Relaxed structures from a DFT study of these cases:
- RuO4 adsorbed on a full inhibitor layer of 2,2,6,6-tetramethyl-3,5-heptanedione (enol) (bound by Hthd + NH2* → C11H19O2* + NH3; 1.7 per nm²) on amorphous Si3N4 with 4.3 NH2 and 4.3 NH per nm²
- the reaction [C11H19O2]* + RuO4 → [C11H19O2]O2RuO2* at a full inhibitor layer of 2,2,6,6-tetramethyl-3,5-heptanedione (enol) (bound by Hthd + NH2* → C11H19O2* + NH3; 1.7 per nm²) on amorphous Si3N4 with 4.3 NH2 and 4.3 NH per nm²
- the reaction RuO4 → RuO4* (in which the surface's Si-N bond parts) at a full inhibitor layer of 2,2,6,6-tetramethyl-3,5-heptanedione (enol) (bound by Hthd + NH2* → C11H19O2* + NH3; 1.7 per nm²) on amorphous Si3N4 with 4.3 NH2 and 4.3 NH per nm²
- RuO4 adsorbed on a full inhibitor layer of 2,2,6,6-tetramethyl-3,5-heptanedione (enol) (bound by Hthd + NH2* → C11H19O2* + NH3; 1.7 per nm²), less one molecule per cell, on amorphous Si3N4 with 4.3 NH2 and 4.3 NH per nm²
- the reaction [C11H19O2]* + RuO4 → [C11H19O2]O2RuO2* at a full inhibitor layer of 2,2,6,6-tetramethyl-3,5-heptanedione (enol) (bound by Hthd + NH2* → C11H19O2* + NH3; 1.7 per nm²), less one molecule per cell, on amorphous Si3N4 with 4.3 NH2 and 4.3 NH per nm²
- the reaction RuO4 → RuO4* (in which the surface's Si-N bond parts) at a full inhibitor layer of 2,2,6,6-tetramethyl-3,5-heptanedione (enol) (bound by Hthd + NH2* → C11H19O2* + NH3; 1.7 per nm²), less one molecule per cell, on amorphous Si3N4 with 4.3 NH2 and 4.3 NH per nm²

They can include metastable forms and reference structures, such as a clean host or a free molecule. Learned potentials proposed many of the starting structures, and made any amorphous part.

A slab (C22H62N44O4Si31), relaxed in r2SCAN+rVV10 with the first 39 atoms held:
163
Lattice="10.7284 0 0 0.5929 10.8538 0 0 0 27.5" pbc="T T F"
H 2.188 4.547 6
H 5.754 2.33 6.18
H 10.494 4.261 6.169
H 3.997 7.335 6.398
H 6.981 8.052 6.417
H 3.483 2.948 6.589
H 6.258 10.457 6.727
H 5.228 4.859 6.786
Si 1.007 4.577 6.898
H 1.956 8.568 7.009
H 10.335 1.802 7.178
N 3.734 6.919 7.282
Si 5.192 1.868 7.478
N 3.711 2.662 7.536
N 8.811 6.255 7.483
H 2.967 10.382 7.474
N 5.474 0.144 7.553
H 8.732 0.884 7.605
H 11.187 8.916 7.608
N 0.959 6.191 7.706
Si 7.428 7.49 7.714
N 8.138 0.096 7.828
Si 4.791 5.75 7.882
Si 2.231 7.385 7.867
N 10.335 8.554 8.019
N 1.193 3.546 8.275
Si 10.277 6.88 8.401
N 3.258 10.443 8.433
Si 10.619 2.415 8.501
N 6.178 6.616 8.522
Si 6.697 0.455 8.707
N 6.376 2.136 8.839
Si 2.889 3.427 8.774
Si 9.291 9.658 8.783
Si 8.696 4.95 8.914
N 7.897 8.588 8.904
N 9.094 3.269 8.985
N 3.942 4.813 9.137
N 2.371 7.853 9.543
Si 2.25 0.795 9.613
N 0.526 1.129 9.561
Si 3.479 9.26 9.635
Si 7.5 3.03 9.84
N 9.787 5.987 9.782
N 7.27 4.744 9.882
N 3.064 2.264 10.001
N 4.983 8.639 9.983
Si 6.632 8.931 10.02
Si 6.421 6.202 10.217
N 7.101 10.533 10.35
N 9.643 10.487 10.324
Si 3.923 5.09 10.822
N 3.406 10.563 10.809
Si 10.523 0.245 10.903
Si 1.983 7.079 11.123
N 5.005 6.287 11.214
N 6.968 7.636 11.16
N 2.312 5.35 11.3
Si 10.036 5.745 11.428
N 7.803 2.461 11.456
Si 8.422 10.277 11.516
Si 3.652 2.452 11.622
N 4.64 3.789 11.602
Si 4.774 7.959 11.618
N 0.958 9.662 11.625
N 10.528 4.108 11.732
N 0.393 7.035 11.792
N 3.08 8.024 12.129
N 4.737 1.267 12.233
N 10.487 1.356 12.268
Si 9.448 2.788 12.255
Si 4.359 10.714 12.259
Si 1.42 4.249 12.362
N 8.661 5.941 12.432
N 8.963 8.805 12.39
Si 6.464 1.739 12.522
H 5.122 3.995 12.473
Si 10.651 8.552 12.483
N 2.213 2.706 12.588
Si 7.94 7.45 12.562
N 5.226 9.291 12.667
Si 2.155 9.363 12.843
N 7.257 0.262 12.876
H 6.164 9.51 12.981
Si 1.27 1.388 13.211
H 8.588 5.277 13.198
N 2.931 10.848 13.316
H 4.812 6.158 13.49
H 7.771 0.176 13.751
N 6.289 2.844 13.813
N 9.118 3.262 13.889
N 0.907 8.825 13.894
N 1.221 4.828 13.978
O 7.008 7.414 13.967
H 7.118 3.334 14.135
H 0.798 5.745 14.091
H 9.945 3.739 14.247
H 8.966 2.457 14.496
C 4.554 5.855 14.499
H 5.649 2.602 14.555
H 2.037 4.754 14.566
H 4.673 4.771 14.558
H 3.506 6.116 14.654
H 0.938 8.181 14.667
O 0.834 1.716 14.788
H 3.535 1.832 14.809
H 4.894 8.554 14.835
O 9.843 7.013 14.884
C 6.86 6.673 15.072
O 8.973 0.701 15.191
C 5.413 6.56 15.549
H 2.929 3.272 15.637
C 3.344 2.274 15.786
C 7.862 6.139 15.822
C 9.275 6.417 15.796
C 4.883 7.985 15.763
H 3.67 10.389 15.765
H 7.538 10.167 15.871
C 1.026 1.267 16.017
H 3.853 7.927 16.124
H 10.835 4.11 16.222
H 1.294 6.324 16.157
C 9.378 0.503 16.337
H 4.298 2.38 16.312
H 8.711 8.964 16.392
H 5.477 8.515 16.51
C 2.422 1.406 16.638
C 3.031 0 16.749
H 7.026 1.644 16.733
H 7.53 5.565 16.67
C 8.086 9.791 16.737
C 10.738 0.734 16.756
H 5.624 4.766 16.789
H 9.216 3.963 16.913
C 5.261 5.795 16.866
C 10.189 4.445 17.036
C 0.724 6.616 17.039
H 0.656 7.707 17.047
H 4.046 0.071 17.15
H 4.196 5.747 17.11
C 10.065 5.976 17.05
C 8.339 0.04 17.379
H 3.032 10.216 17.409
H 7.367 9.405 17.464
C 7.449 1.261 17.665
H 5.772 6.291 17.694
H 0.264 0.46 17.767
H 1.281 6.301 17.924
C 2.344 2.042 18.036
H 1.929 3.05 17.984
H 10.612 4.103 17.984
H 8.017 2.062 18.146
H 6.629 0.978 18.331
C 9.335 6.407 18.333
H 9.07 7.466 18.31
H 3.354 2.111 18.448
H 8.423 5.833 18.504
H 10.238 9.57 18.523
H 1.742 1.457 18.731
C 9.534 10.39 18.69
H 9.46 0.329 19.233
H 9.992 6.24 19.191
H 8.738 10.017 19.339

A slab (C22H62N44O8RuSi31), relaxed in r2SCAN+rVV10 with the first 39 atoms held:
168
Lattice="10.7284 0 0 0.5929 10.8538 0 0 0 27.5" pbc="T T F"
H 2.188 4.547 6
H 5.754 2.33 6.18
H 10.494 4.261 6.169
H 3.997 7.335 6.398
H 6.981 8.052 6.417
H 3.483 2.948 6.589
H 6.258 10.457 6.727
H 5.228 4.859 6.786
Si 1.007 4.577 6.898
H 1.956 8.568 7.009
H 10.335 1.802 7.178
N 3.734 6.919 7.282
Si 5.192 1.868 7.478
N 3.711 2.662 7.536
N 8.811 6.255 7.483
H 2.967 10.382 7.474
N 5.474 0.144 7.553
H 8.732 0.884 7.605
H 11.187 8.916 7.608
N 0.959 6.191 7.706
Si 7.428 7.49 7.714
N 8.138 0.096 7.828
Si 4.791 5.75 7.882
Si 2.231 7.385 7.867
N 10.335 8.554 8.019
N 1.193 3.546 8.275
Si 10.277 6.88 8.401
N 3.258 10.443 8.433
Si 10.619 2.415 8.501
N 6.178 6.616 8.522
Si 6.697 0.455 8.707
N 6.376 2.136 8.839
Si 2.889 3.427 8.774
Si 9.291 9.658 8.783
Si 8.696 4.95 8.914
N 7.897 8.588 8.904
N 9.094 3.269 8.985
N 3.942 4.813 9.137
N 2.371 7.853 9.543
Si 2.25 0.798 9.612
N 0.526 1.138 9.572
Si 3.482 9.259 9.627
Si 7.504 3.028 9.843
N 9.782 5.982 9.785
N 7.274 4.742 9.891
N 3.058 2.271 10.009
N 4.986 8.629 9.958
Si 6.634 8.927 10.02
Si 6.421 6.199 10.214
N 7.102 10.531 10.349
N 9.648 10.501 10.327
Si 3.917 5.091 10.822
N 3.418 10.564 10.792
Si 10.529 0.257 10.921
Si 1.983 7.077 11.117
N 6.983 7.622 11.15
N 5.003 6.288 11.207
N 2.308 5.348 11.309
Si 10.031 5.748 11.436
N 7.809 2.463 11.463
Si 8.423 10.291 11.512
Si 3.642 2.458 11.635
N 4.632 3.794 11.609
Si 4.762 7.96 11.594
N 0.961 9.665 11.621
N 10.517 4.111 11.758
N 0.388 7.042 11.763
N 3.08 8.027 12.119
N 4.738 1.274 12.232
Si 4.361 10.718 12.239
N 10.5 1.353 12.308
Si 9.456 2.779 12.273
Si 1.415 4.252 12.386
N 8.957 8.82 12.39
Si 6.458 1.755 12.524
H 5.112 4.005 12.481
N 8.694 5.979 12.493
Si 10.646 8.553 12.454
N 2.212 2.708 12.618
Si 7.927 7.468 12.572
N 5.254 9.305 12.595
Si 2.148 9.354 12.849
N 7.26 0.277 12.88
H 6.19 9.521 12.911
Si 1.292 1.373 13.282
H 8.621 5.314 13.258
N 2.942 10.83 13.286
H 4.75 6.222 13.447
H 7.789 0.16 13.738
N 6.28 2.873 13.8
N 9.117 3.247 13.914
N 0.885 8.786 13.875
N 1.207 4.84 13.994
O 7.015 7.499 13.985
H 7.08 3.412 14.111
H 0.689 5.7 14.146
H 9.96 3.678 14.297
H 8.878 2.469 14.518
H 5.606 2.682 14.525
C 4.39 6.095 14.462
H 3.351 6.425 14.485
H 2.034 4.849 14.572
H 5.069 8.883 14.613
H 4.438 5.024 14.685
H 0.911 8.172 14.677
O 0.932 1.646 14.882
H 3.295 2.694 14.871
C 6.697 6.813 15.092
O 9.315 0.437 15.178
O 9.794 6.717 15.402
H 3.964 1.197 15.539
C 5.219 6.878 15.48
C 4.822 8.357 15.526
H 3.737 8.412 15.634
H 6.799 0.322 15.685
C 3.573 2.185 15.795
C 7.541 6.166 15.931
O 2.536 10.704 15.989
C 1.308 1.14 16.12
H 1.227 3.802 16.122
C 8.963 6.228 16.16
H 8.713 9.121 16.236
H 4.367 2.759 16.285
C 9.45 0.523 16.373
H 5.286 8.856 16.382
H 7.032 1.825 16.588
H 9.829 3.708 16.567
C 6.987 0.736 16.676
H 7.018 5.67 16.727
O 1.459 8.122 16.661
C 2.392 2.088 16.763
H 5.102 5.227 16.927
C 4.894 6.299 16.861
C 0.078 0.908 17.033
C 1.798 3.468 16.985
H 3.821 6.43 17.031
H 0.737 5.841 17.083
H 8.167 3.814 17.158
H 2.601 4.189 17.166
C 8.268 0.166 17.296
H 6.138 0.483 17.316
Ru 2.234 9.452 17.336
C 8.773 9.485 17.264
C 9.202 4.09 17.372
C 9.352 5.608 17.533
H 10.624 1.786 17.659
H 5.42 6.818 17.665
H 9.639 9.023 17.74
H 7.871 9.174 17.798
H 1.157 3.485 17.866
C 10.774 5.985 17.908
O 0.958 10.68 17.935
H 3.547 0.698 17.999
C 2.918 1.579 18.106
H 10.816 7.037 18.188
H 9.496 3.605 18.308
O 3.516 9.323 18.421
H 3.531 2.369 18.548
H 7.431 5.647 18.628
C 8.39 0.662 18.737
C 8.439 6.057 18.687
H 8.365 7.144 18.739
H 2.121 1.354 18.819
H 8.399 1.752 18.786
H 0.376 5.399 18.768
H 9.279 0.277 19.235
H 7.517 0.32 19.298
H 8.874 5.708 19.628

A slab (C11H45N45O6RuSi31), relaxed in r2SCAN+rVV10 with the first 39 atoms held:
139
Lattice="10.7284 0 0 0.5929 10.8538 0 0 0 27.5" pbc="T T F"
H 2.188 4.547 6
H 5.754 2.33 6.18
H 10.494 4.261 6.169
H 3.997 7.335 6.398
H 6.981 8.052 6.417
H 3.483 2.948 6.589
H 6.258 10.457 6.727
H 5.228 4.859 6.786
Si 1.007 4.577 6.898
H 1.956 8.568 7.009
H 10.335 1.802 7.178
N 3.734 6.919 7.282
Si 5.192 1.868 7.478
N 3.711 2.662 7.536
N 8.811 6.255 7.483
H 2.967 10.382 7.474
N 5.474 0.144 7.553
H 8.732 0.884 7.605
H 11.187 8.916 7.608
N 0.959 6.191 7.706
Si 7.428 7.49 7.714
N 8.138 0.096 7.828
Si 4.791 5.75 7.882
Si 2.231 7.385 7.867
N 10.335 8.554 8.019
N 1.193 3.546 8.275
Si 10.277 6.88 8.401
N 3.258 10.443 8.433
Si 10.619 2.415 8.501
N 6.178 6.616 8.522
Si 6.697 0.455 8.707
N 6.376 2.136 8.839
Si 2.889 3.427 8.774
Si 9.291 9.658 8.783
Si 8.696 4.95 8.914
N 7.897 8.588 8.904
N 9.094 3.269 8.985
N 3.942 4.813 9.137
N 2.371 7.853 9.543
Si 2.257 0.795 9.617
N 0.533 1.128 9.56
Si 3.483 9.257 9.629
Si 7.502 3.029 9.843
N 9.792 5.973 9.779
N 7.27 4.742 9.879
N 3.066 2.266 10.005
N 4.981 8.619 9.996
Si 6.642 8.919 10.041
Si 6.428 6.199 10.22
N 7.098 10.531 10.348
N 9.641 10.495 10.324
Si 3.925 5.088 10.829
N 3.436 10.556 10.802
Si 10.519 0.254 10.902
Si 1.969 7.059 11.102
N 7.03 7.595 11.107
N 5.017 6.277 11.236
N 2.303 5.339 11.278
Si 10.036 5.742 11.43
N 7.803 2.485 11.463
Si 8.414 10.306 11.527
Si 3.647 2.453 11.633
N 4.632 3.791 11.616
Si 4.717 7.93 11.626
N 0.969 9.672 11.623
N 10.528 4.112 11.762
N 0.386 7.042 11.751
N 3.043 7.992 12.132
N 4.737 1.274 12.239
N 10.487 1.357 12.266
Si 9.447 2.786 12.276
Si 4.381 10.712 12.26
Si 1.428 4.254 12.378
Si 10.646 8.557 12.43
N 8.971 8.836 12.386
Si 6.46 1.765 12.54
H 5.094 4.011 12.496
N 8.727 6.004 12.495
N 2.208 2.705 12.598
Si 7.923 7.491 12.554
N 5.249 9.277 12.587
N 7.283 0.311 12.881
Si 2.151 9.35 12.855
Si 1.266 1.382 13.22
H 8.568 5.301 13.208
N 2.926 10.838 13.293
H 5.84 9.164 13.401
H 7.782 0.199 13.761
N 6.27 2.887 13.814
N 9.123 3.221 13.922
N 0.879 8.775 13.875
N 1.288 4.862 13.989
N 6.997 7.539 14.014
H 0.947 5.808 14.101
H 7.115 3.332 14.16
H 6.473 6.692 14.208
H 9.93 3.722 14.294
O 4.231 6.099 14.38
H 8.994 2.403 14.517
H 5.608 2.667 14.543
H 2.095 4.731 14.584
H 0.971 8.154 14.666
O 0.852 1.691 14.801
H 3.358 2.297 14.919
H 7.49 7.817 14.852
O 9.05 0.522 15.131
O 3.804 8.738 15.116
H 3.866 0.668 15.392
H 7.707 9.82 15.475
Ru 3.882 7.139 15.678
H 9.647 8.133 15.662
C 3.559 1.644 15.771
C 1.099 1.052 15.952
C 10.16 10.812 16.093
H 4.385 2.071 16.347
O 2.361 6.703 16.297
H 1.669 3.589 16.42
C 0.207 0.193 16.512
C 7.841 9.982 16.545
C 2.342 1.526 16.694
C 9.789 8.416 16.708
H 6.865 0.128 16.765
O 5.089 7.01 16.858
H 10.848 8.294 16.948
C 9.308 9.853 16.953
H 7.235 9.254 17.091
C 1.986 2.93 17.229
H 9.219 7.724 17.334
H 1.107 10.575 17.431
H 3.491 10.449 17.529
H 2.859 3.368 17.718
C 2.715 0.618 17.866
H 1.174 2.872 17.957
H 3.632 0.991 18.327
C 9.439 10.189 18.445
H 8.629 0.389 18.634
H 1.945 0.603 18.639
H 10.433 9.969 18.837
H 8.723 9.59 19.012

A slab (C11H45N45O6RuSi31), relaxed in r2SCAN+rVV10 with the first 39 atoms held:
139
Lattice="10.7284 0 0 0.5929 10.8538 0 0 0 27.5" pbc="T T F"
H 2.188 4.547 6
H 5.754 2.33 6.18
H 10.494 4.261 6.169
H 3.997 7.335 6.398
H 6.981 8.052 6.417
H 3.483 2.948 6.589
H 6.258 10.457 6.727
H 5.228 4.859 6.786
Si 1.007 4.577 6.898
H 1.956 8.568 7.009
H 10.335 1.802 7.178
N 3.734 6.919 7.282
Si 5.192 1.868 7.478
N 3.711 2.662 7.536
N 8.811 6.255 7.483
H 2.967 10.382 7.474
N 5.474 0.144 7.553
H 8.732 0.884 7.605
H 11.187 8.916 7.608
N 0.959 6.191 7.706
Si 7.428 7.49 7.714
N 8.138 0.096 7.828
Si 4.791 5.75 7.882
Si 2.231 7.385 7.867
N 10.335 8.554 8.019
N 1.193 3.546 8.275
Si 10.277 6.88 8.401
N 3.258 10.443 8.433
Si 10.619 2.415 8.501
N 6.178 6.616 8.522
Si 6.697 0.455 8.707
N 6.376 2.136 8.839
Si 2.889 3.427 8.774
Si 9.291 9.658 8.783
Si 8.696 4.95 8.914
N 7.897 8.588 8.904
N 9.094 3.269 8.985
N 3.942 4.813 9.137
N 2.371 7.853 9.543
Si 2.254 0.798 9.612
N 0.533 1.133 9.558
Si 3.471 9.261 9.64
Si 7.499 3.028 9.847
N 9.78 5.987 9.783
N 7.276 4.748 9.896
N 3.065 2.266 10.004
N 4.977 8.638 9.985
Si 6.626 8.935 10.008
Si 6.408 6.199 10.218
N 7.101 10.535 10.338
N 9.651 10.508 10.308
Si 3.923 5.072 10.83
N 3.4 10.564 10.81
Si 10.529 0.253 10.899
Si 2.005 7.063 11.116
N 6.934 7.644 11.149
N 4.998 6.273 11.213
N 2.31 5.333 11.298
Si 10.042 5.751 11.434
N 7.795 2.46 11.462
Si 8.429 10.297 11.497
Si 3.641 2.447 11.633
N 4.645 3.772 11.606
Si 4.804 7.941 11.632
N 0.967 9.668 11.627
N 10.516 4.109 11.735
N 0.413 7.033 11.755
N 3.092 8.015 12.136
N 4.716 1.254 12.241
N 10.479 1.352 12.265
Si 9.442 2.784 12.267
N 8.975 8.811 12.314
Si 4.334 10.705 12.273
Si 1.415 4.246 12.376
Si 10.648 8.544 12.419
Si 6.441 1.739 12.532
H 5.081 4.01 12.495
N 8.751 6.035 12.524
N 2.198 2.698 12.596
Si 7.9 7.492 12.564
N 5.239 9.296 12.671
H 6.196 9.601 12.842
N 7.236 0.253 12.863
Si 2.146 9.337 12.86
H 8.45 5.255 13.1
Si 1.254 1.378 13.223
N 2.908 10.825 13.328
H 7.756 0.172 13.739
N 6.267 2.835 13.823
N 9.105 3.24 13.901
N 0.868 8.758 13.875
N 1.201 4.842 13.982
N 6.963 7.415 13.995
O 4.197 5.557 14.106
H 0.878 5.793 14.097
H 7.093 3.316 14.162
H 9.901 3.763 14.266
H 6.362 8.169 14.291
H 8.978 2.432 14.51
H 5.582 2.646 14.537
H 0.976 8.112 14.642
H 1.88 4.616 14.693
O 0.826 1.697 14.798
H 7.379 6.955 14.793
H 3.662 1.499 14.921
O 8.993 0.555 15.101
O 3.909 8.097 15.134
H 2.956 3.04 15.418
H 7.69 9.706 15.411
Ru 4.137 6.465 15.529
H 9.637 8.166 15.724
C 3.364 2.098 15.782
C 1.055 1.044 15.942
C 9.487 0.013 16.089
H 3.845 10.251 16.279
H 4.254 2.32 16.378
O 2.803 5.924 16.426
O 5.549 6.261 16.44
C 0.118 0.252 16.527
C 7.768 9.984 16.462
H 6.77 0.139 16.569
C 2.371 1.344 16.666
C 9.74 8.481 16.765
C 9.216 9.914 16.941
H 10.791 8.393 17.05
H 7.151 9.297 17.047
C 3.04 0.044 17.132
H 9.16 7.798 17.391
H 1.006 10.645 17.458
H 3.983 0.283 17.631
H 1.556 3.16 17.564
H 3.014 10.344 17.839
C 2.036 2.231 17.88
H 2.957 2.489 18.409
C 9.276 10.311 18.423
H 8.41 0.506 18.562
H 1.369 1.718 18.574
H 10.264 10.155 18.858
H 8.569 9.699 18.988

A slab (C11H45N45O6RuSi31), relaxed in r2SCAN+rVV10 with the first 39 atoms held:
139
Lattice="10.7284 0 0 0.5929 10.8538 0 0 0 27.5" pbc="T T F"
H 2.188 4.547 6
H 5.754 2.33 6.18
H 10.494 4.261 6.169
H 3.997 7.335 6.398
H 6.981 8.052 6.417
H 3.483 2.948 6.589
H 6.258 10.457 6.727
H 5.228 4.859 6.786
Si 1.007 4.577 6.898
H 1.956 8.568 7.009
H 10.335 1.802 7.178
N 3.734 6.919 7.282
Si 5.192 1.868 7.478
N 3.711 2.662 7.536
N 8.811 6.255 7.483
H 2.967 10.382 7.474
N 5.474 0.144 7.553
H 8.732 0.884 7.605
H 11.187 8.916 7.608
N 0.959 6.191 7.706
Si 7.428 7.49 7.714
N 8.138 0.096 7.828
Si 4.791 5.75 7.882
Si 2.231 7.385 7.867
N 10.335 8.554 8.019
N 1.193 3.546 8.275
Si 10.277 6.88 8.401
N 3.258 10.443 8.433
Si 10.619 2.415 8.501
N 6.178 6.616 8.522
Si 6.697 0.455 8.707
N 6.376 2.136 8.839
Si 2.889 3.427 8.774
Si 9.291 9.658 8.783
Si 8.696 4.95 8.914
N 7.897 8.588 8.904
N 9.094 3.269 8.985
N 3.942 4.813 9.137
N 2.371 7.853 9.543
Si 2.254 0.798 9.611
N 0.533 1.134 9.559
Si 3.472 9.261 9.639
Si 7.499 3.028 9.848
N 9.782 5.985 9.784
N 7.276 4.748 9.897
N 3.065 2.267 10.004
N 4.977 8.638 9.984
Si 6.627 8.934 10.008
Si 6.408 6.199 10.218
N 7.101 10.534 10.338
N 9.651 10.509 10.309
Si 3.922 5.074 10.83
N 3.402 10.564 10.808
Si 10.529 0.253 10.9
Si 2.003 7.064 11.114
N 6.936 7.642 11.148
N 4.998 6.273 11.214
N 2.307 5.334 11.294
Si 10.041 5.752 11.436
N 7.794 2.461 11.465
Si 8.428 10.296 11.496
Si 3.641 2.446 11.632
N 4.637 3.777 11.616
Si 4.801 7.941 11.631
N 0.966 9.666 11.625
N 10.513 4.111 11.748
N 0.411 7.033 11.754
N 3.089 8.018 12.132
N 4.717 1.254 12.236
N 10.478 1.352 12.266
Si 9.44 2.781 12.271
N 8.973 8.811 12.314
Si 4.332 10.707 12.272
Si 1.416 4.246 12.375
Si 10.646 8.544 12.418
Si 6.44 1.737 12.533
H 5.08 4.012 12.502
N 8.751 6.036 12.528
N 2.198 2.697 12.595
Si 7.898 7.492 12.565
N 5.239 9.297 12.667
H 6.195 9.601 12.842
N 7.236 0.252 12.864
Si 2.144 9.339 12.861
H 8.447 5.255 13.101
Si 1.252 1.378 13.226
N 2.903 10.828 13.317
H 7.757 0.166 13.738
N 6.264 2.832 13.825
N 9.104 3.225 13.911
N 0.866 8.757 13.872
N 1.232 4.829 13.99
N 6.961 7.419 13.996
H 0.893 5.772 14.126
H 7.091 3.309 14.166
O 4.095 5.88 14.163
H 9.902 3.742 14.281
H 6.359 8.174 14.288
H 8.976 2.413 14.512
H 5.585 2.631 14.542
H 1.971 4.63 14.649
H 0.962 8.122 14.65
O 0.843 1.704 14.805
H 7.364 6.949 14.794
H 3.311 2.369 14.955
O 9.044 0.498 15.084
O 3.847 8.442 15.152
H 3.862 0.734 15.35
H 7.753 9.634 15.393
Ru 3.96 6.803 15.572
H 9.673 8.059 15.71
C 3.534 1.684 15.776
C 1.084 1.037 15.943
C 10.147 10.785 16.048
H 4.352 2.106 16.366
O 2.525 6.338 16.351
C 7.839 9.902 16.446
C 0.191 0.168 16.482
H 1.623 3.558 16.55
H 6.839 0.054 16.569
O 5.295 6.549 16.581
C 2.327 1.492 16.7
C 9.812 8.396 16.74
C 9.292 9.831 16.909
H 10.873 8.312 16.99
H 7.23 9.206 17.029
C 1.952 2.856 17.317
H 9.256 7.725 17.399
H 3.5 10.376 17.415
H 1.087 10.533 17.394
C 2.726 0.523 17.814
H 2.821 3.281 17.825
H 1.145 2.743 18.043
H 3.649 0.875 18.278
C 9.367 10.236 18.389
H 8.511 0.434 18.524
H 1.97 0.46 18.599
H 10.357 10.074 18.817
H 8.658 9.634 18.961

A slab (C11H45N45O2Si31), relaxed in r2SCAN+rVV10 with the first 39 atoms held:
134
Lattice="10.7284 0 0 0.5929 10.8538 0 0 0 27.5" pbc="T T F"
H 2.188 4.547 6
H 5.754 2.33 6.18
H 10.494 4.261 6.169
H 3.997 7.335 6.398
H 6.981 8.052 6.417
H 3.483 2.948 6.589
H 6.258 10.457 6.727
H 5.228 4.859 6.786
Si 1.007 4.577 6.898
H 1.956 8.568 7.009
H 10.335 1.802 7.178
N 3.734 6.919 7.282
Si 5.192 1.868 7.478
N 3.711 2.662 7.536
N 8.811 6.255 7.483
H 2.967 10.382 7.474
N 5.474 0.144 7.553
H 8.732 0.884 7.605
H 11.187 8.916 7.608
N 0.959 6.191 7.706
Si 7.428 7.49 7.714
N 8.138 0.096 7.828
Si 4.791 5.75 7.882
Si 2.231 7.385 7.867
N 10.335 8.554 8.019
N 1.193 3.546 8.275
Si 10.277 6.88 8.401
N 3.258 10.443 8.433
Si 10.619 2.415 8.501
N 6.178 6.616 8.522
Si 6.697 0.455 8.707
N 6.376 2.136 8.839
Si 2.889 3.427 8.774
Si 9.291 9.658 8.783
Si 8.696 4.95 8.914
N 7.897 8.588 8.904
N 9.094 3.269 8.985
N 3.942 4.813 9.137
N 2.371 7.853 9.543
Si 2.253 0.796 9.612
N 0.531 1.136 9.563
Si 3.472 9.261 9.639
Si 7.5 3.03 9.846
N 9.789 5.978 9.786
N 7.278 4.749 9.903
N 3.067 2.264 10.001
N 4.974 8.643 9.992
Si 6.622 8.932 10.005
Si 6.405 6.201 10.216
N 7.095 10.533 10.339
N 9.643 10.512 10.308
Si 3.921 5.076 10.827
N 3.391 10.563 10.814
Si 10.52 0.255 10.895
Si 2.003 7.065 11.108
N 6.933 7.642 11.147
N 4.997 6.272 11.223
N 2.301 5.335 11.274
Si 10.051 5.749 11.44
N 7.797 2.463 11.464
Si 8.422 10.291 11.495
Si 3.637 2.439 11.63
N 4.623 3.776 11.623
Si 4.792 7.943 11.631
N 0.957 9.669 11.613
N 10.529 4.108 11.767
N 0.415 7.034 11.759
N 3.084 8.012 12.134
N 4.715 1.249 12.24
N 10.465 1.344 12.275
Si 9.445 2.785 12.268
N 8.97 8.809 12.315
Si 4.334 10.698 12.272
Si 1.447 4.255 12.377
Si 10.641 8.545 12.411
Si 6.441 1.736 12.528
H 5.074 4.006 12.505
N 8.763 6.039 12.533
N 2.186 2.68 12.582
Si 7.893 7.488 12.563
N 5.223 9.285 12.699
Si 2.138 9.336 12.835
N 7.237 0.252 12.862
H 6.183 9.583 12.865
H 8.397 5.247 13.049
Si 1.25 1.368 13.21
N 2.901 10.818 13.326
H 7.748 0.168 13.739
N 6.264 2.833 13.819
N 9.096 3.229 13.908
N 0.863 8.77 13.868
N 1.517 4.938 13.954
N 6.964 7.393 13.99
H 1.16 5.866 14.12
H 7.103 3.289 14.162
H 6.208 8.01 14.237
H 9.824 3.836 14.269
H 9.026 2.423 14.529
H 5.582 2.637 14.534
H 0.983 8.093 14.607
H 3.634 1.586 14.823
O 0.846 1.698 14.806
H 1.437 4.341 14.762
H 7.353 6.918 14.789
O 8.955 0.621 15.165
H 7.672 9.671 15.446
H 2.994 3.028 15.616
H 9.65 8.178 15.734
C 3.397 2.029 15.789
H 3.86 10.145 15.791
C 1.079 0.985 15.915
C 9.476 0.03 16.109
H 4.326 2.134 16.357
C 0.126 0.22 16.508
C 7.765 9.982 16.487
H 6.774 0.142 16.57
C 2.448 1.14 16.59
C 9.743 8.487 16.777
C 3.702 10.616 16.763
C 9.216 9.918 16.956
H 10.791 8.4 17.071
H 7.151 9.315 17.098
H 4.671 10.74 17.252
H 9.157 7.801 17.396
H 3.096 9.949 17.379
H 1.031 10.561 17.407
H 1.751 2.76 17.878
C 2.232 1.783 17.973
C 9.288 10.319 18.437
H 3.198 1.924 18.464
H 8.403 0.509 18.576
H 1.609 1.16 18.615
H 10.285 10.187 18.858
H 8.6 9.695 19.014
